Relaxed structures: Pm-3m ThTe(100) on Fd-3m Ti2C(100)

5 cells of ThTe(100) on 2 of Ti2C(100), with [02-1] along [001]; the film is strained by +0.0% and +0.0% in the plane and +0.2% along its normal. The learned potential PET-MAD placed the film on the substrate, for up to three pairs of terminations. DFT then relaxed up to 6 Å on each side of the interface, with the rest of the substrate held and the rest of the film rigid, and the same atoms of each slab alone.

The interface (24 C, 15 Te, 15 Th and 48 Ti atoms), relaxed in r2SCAN+rVV10:
102
Lattice="6.0895 6.0895 0 -6.0895 6.0895 0 0 0 35.84" pbc="T T F"
C -4.575 6.089 6.6
C -1.518 6.088 6.602
C 1.515 6.089 6.6
C 4.572 6.088 6.602
Ti -0.001 1.419 6.831
Ti -3.045 4.661 6.751
Ti 0.002 4.67 6.824
Ti 3.044 4.661 6.751
Ti -3.047 7.515 6.753
Ti -0.001 7.508 6.831
Ti 3.043 7.515 6.753
Ti 0.002 10.759 6.824
Ti -1.602 3.047 8.821
Ti 1.597 3.045 8.821
C -3.045 4.576 8.81
C 3.044 4.576 8.81
Ti -4.508 6.088 8.813
Ti -1.583 6.09 8.812
Ti 1.582 6.088 8.813
Ti 4.506 6.09 8.812
C -3.046 7.603 8.811
C 3.044 7.603 8.811
Ti -1.602 9.136 8.821
Ti 1.597 9.134 8.821
C -1.52 3.044 10.923
C 1.52 3.044 10.924
Ti -3.045 4.496 10.901
Ti 3.045 4.496 10.901
Ti -3.045 7.687 10.899
Ti 3.044 7.687 10.899
C -1.52 9.133 10.923
C 1.52 9.133 10.924
Ti -0.001 1.595 10.971
Ti 0.001 4.496 10.969
Ti 0 7.684 10.971
Ti 0.001 10.585 10.969
Ti -1.445 3.049 13.023
Ti 1.441 3.047 13.025
Ti -1.443 9.129 13.025
Ti 1.445 9.132 13.025
C -0.005 1.524 13.068
C 0.002 4.569 13.079
Ti -4.644 6.097 13.099
Ti -1.442 6.083 13.141
Ti 4.632 6.098 13.111
C 0.002 7.604 13.08
C -0.002 10.664 13.05
Ti 1.453 6.087 13.15
Ti 0.001 10.74 15.124
Ti -0.007 1.442 15.16
Ti 0.001 4.635 15.191
C -4.545 6.092 15.164
C -1.527 6.079 15.238
C 4.538 6.089 15.193
Ti 0.013 7.519 15.177
Ti -3.038 4.625 15.326
Ti 3.03 4.6 15.283
C 1.539 6.08 15.265
Ti -3.04 7.545 15.344
Ti 3.045 7.55 15.403
Ti -1.525 9.066 17.137
Ti 4.504 5.971 17.248
Ti -4.569 6.111 17.22
Ti 1.598 9.199 17.219
Ti 1.585 2.962 17.321
Ti -1.562 6.09 17.329
Ti -1.651 3.103 17.427
Ti 1.64 5.989 17.376
C 3.08 4.438 17.456
C -3.092 4.61 17.508
C -3.028 7.589 17.664
C 3.051 7.587 17.702
Th -2.443 9.353 19.814
Th -3.504 5.677 19.882
Th 4.921 7.003 19.916
Th 1.297 8.055 19.9
Th 0.081 4.478 20
Te 0.061 10.567 21.749
Te 1.296 2.018 21.817
Te -2.385 3.272 21.825
Te 2.525 5.69 21.814
Te -1.15 6.948 21.816
Th 0.069 4.483 23.745
Th -3.587 5.705 23.727
Th 4.938 6.91 23.686
Th 1.284 8.144 23.695
Th -2.364 9.349 23.707
Te 1.286 2.047 25.61
Te -2.367 3.265 25.61
Te 2.504 5.701 25.61
Te -1.149 6.919 25.61
Te 0.069 10.572 25.61
Th 0.066 4.479 27.66
Th -3.588 5.697 27.66
Th 4.937 6.915 27.66
Th 1.284 8.133 27.66
Th -2.37 9.351 27.66
Te 1.282 2.048 29.381
Te -2.372 3.266 29.381
Te 2.5 5.702 29.381
Te -1.154 6.92 29.381
Te 0.064 10.574 29.381

The strained slab of Pm-3m ThTe(100) alone (15 Te and 15 Th atoms), relaxed in r2SCAN+rVV10:
30
Lattice="6.0895 6.0895 0 -6.0895 6.0895 0 0 0 22.4" pbc="T T F"
Th 0.054 4.412 6.469
Th -3.601 5.631 6.469
Th 4.924 6.848 6.469
Th 1.271 8.066 6.47
Th -2.383 9.284 6.469
Te 1.271 1.977 8.266
Te -2.383 3.195 8.265
Te 2.489 5.63 8.265
Te -1.165 6.848 8.265
Te 0.053 10.502 8.265
Th 0.052 4.412 10.179
Th -3.601 5.63 10.179
Th 4.924 6.847 10.179
Th 1.27 8.065 10.179
Th -2.383 9.283 10.179
Te 1.27 1.975 12.091
Te -2.383 3.193 12.091
Te 2.488 5.629 12.091
Te -1.165 6.847 12.091
Te 0.052 10.5 12.091
Th 0.05 4.407 14.142
Th -3.604 5.625 14.142
Th 4.921 6.843 14.142
Th 1.268 8.061 14.142
Th -2.386 9.279 14.142
Te 1.266 1.976 15.862
Te -2.388 3.194 15.862
Te 2.484 5.63 15.862
Te -1.17 6.848 15.862
Te 0.048 10.502 15.862

The interface (24 C, 15 Te, 15 Th and 48 Ti atoms), relaxed in r2SCAN+rVV10:
102
Lattice="6.0895 6.0895 0 -6.0895 6.0895 0 0 0 35.84" pbc="T T F"
C -4.575 6.089 6.689
C -1.518 6.088 6.691
C 1.515 6.089 6.689
C 4.572 6.088 6.691
Ti -3.045 4.661 6.84
Ti 3.044 4.661 6.84
Ti -3.047 7.515 6.842
Ti 3.043 7.515 6.842
Ti -0.001 1.419 6.921
Ti 0.002 4.67 6.913
Ti -0.001 7.508 6.921
Ti 0.002 10.759 6.913
Ti -1.602 3.047 8.91
Ti 1.597 3.045 8.911
C -3.045 4.576 8.9
C 3.044 4.576 8.9
Ti -4.508 6.088 8.902
Ti -1.583 6.09 8.901
Ti 1.582 6.088 8.902
Ti 4.506 6.09 8.901
C -3.046 7.603 8.901
C 3.044 7.603 8.901
Ti -1.602 9.136 8.91
Ti 1.597 9.134 8.911
C -1.52 3.044 11.012
C 1.52 3.044 11.014
Ti -3.045 4.496 10.99
Ti 3.045 4.496 10.99
Ti -3.045 7.687 10.989
Ti 3.044 7.687 10.989
C -1.52 9.133 11.012
C 1.52 9.133 11.014
Ti -0.001 1.595 11.06
Ti 0.001 4.496 11.059
Ti 0 7.684 11.06
Ti 0.001 10.585 11.059
Ti -1.436 3.047 13.117
Ti 1.444 3.045 13.111
Ti -1.438 9.135 13.109
Ti 1.444 9.137 13.106
C 0.003 1.52 13.167
C 0.007 4.572 13.168
Ti -4.645 6.089 13.204
Ti -1.435 6.093 13.212
Ti 1.453 6.09 13.216
Ti 4.651 6.087 13.209
C 0.008 7.608 13.164
C 0.001 10.659 13.167
Ti 0.009 1.441 15.28
Ti -3.035 4.645 15.286
Ti 0.017 4.649 15.277
Ti 3.049 4.635 15.334
C -4.552 6.087 15.296
C -1.509 6.097 15.319
C 1.531 6.099 15.325
C 4.562 6.085 15.306
Ti -3.026 7.543 15.317
Ti 3.045 7.542 15.316
Ti 0.007 7.557 15.263
Ti 0.003 10.72 15.287
Ti -1.613 3.043 17.402
C -3.015 4.533 17.366
C 3.021 4.533 17.426
Ti -4.442 6.071 17.379
Ti -1.6 6.059 17.417
Ti 1.647 6.108 17.423
Ti 4.46 6.092 17.4
C -3.036 7.592 17.417
C 3.035 7.679 17.417
Ti 1.614 3.021 17.563
Ti 1.642 9.173 17.64
Ti -1.684 9.104 17.653
Te 0.157 7.503 19.614
Te -0.947 3.908 19.971
Te -4.649 5.052 20.01
Te 2.693 2.746 20.134
Te 3.908 6.262 20.131
Th 0.246 1.44 21.709
Th -2.195 6.306 21.748
Th 2.692 8.762 21.723
Th 1.464 5.12 21.791
Th -0.975 9.965 21.774
Te -0.977 3.872 23.687
Te -4.618 5.106 23.703
Te 3.912 6.322 23.735
Te 0.246 7.54 23.67
Te -3.413 8.755 23.736
Th 0.249 1.448 25.641
Th 1.467 5.101 25.641
Th -2.187 6.319 25.641
Th 2.685 8.755 25.641
Th -0.969 9.973 25.641
Te -0.97 3.886 27.54
Te -4.624 5.104 27.54
Te 3.902 6.322 27.54
Te 0.248 7.54 27.54
Te -3.406 8.757 27.54
Th 0.242 1.45 29.283
Th 1.46 5.104 29.283
Th -2.194 6.322 29.283
Th 2.678 8.758 29.283
Th -0.976 9.976 29.283

The strained slab of Pm-3m ThTe(100) alone (15 Te and 15 Th atoms), relaxed in r2SCAN+rVV10:
30
Lattice="6.0895 6.0895 0 -6.0895 6.0895 0 0 0 22.4" pbc="T T F"
Te -0.831 3.856 6.545
Te -4.484 5.073 6.545
Te 4.041 6.291 6.545
Te 0.387 7.509 6.545
Te -3.267 8.727 6.545
Th 0.387 1.42 8.235
Th 1.605 5.074 8.235
Th -2.049 6.291 8.235
Th 2.823 8.727 8.235
Th -0.831 9.945 8.235
Te -0.83 3.855 10.297
Te -4.483 5.073 10.297
Te 4.042 6.291 10.297
Te 0.388 7.509 10.297
Te -3.266 8.727 10.297
Th 0.389 1.419 12.217
Th 1.607 5.073 12.217
Th -2.047 6.291 12.217
Th 2.825 8.726 12.217
Th -0.829 9.944 12.217
Te -0.83 3.857 14.115
Te -4.484 5.075 14.115
Te 4.041 6.293 14.115
Te 0.388 7.511 14.115
Te -3.266 8.729 14.115
Th 0.382 1.421 15.859
Th 1.6 5.075 15.859
Th -2.054 6.293 15.859
Th 2.818 8.729 15.859
Th -0.836 9.947 15.859
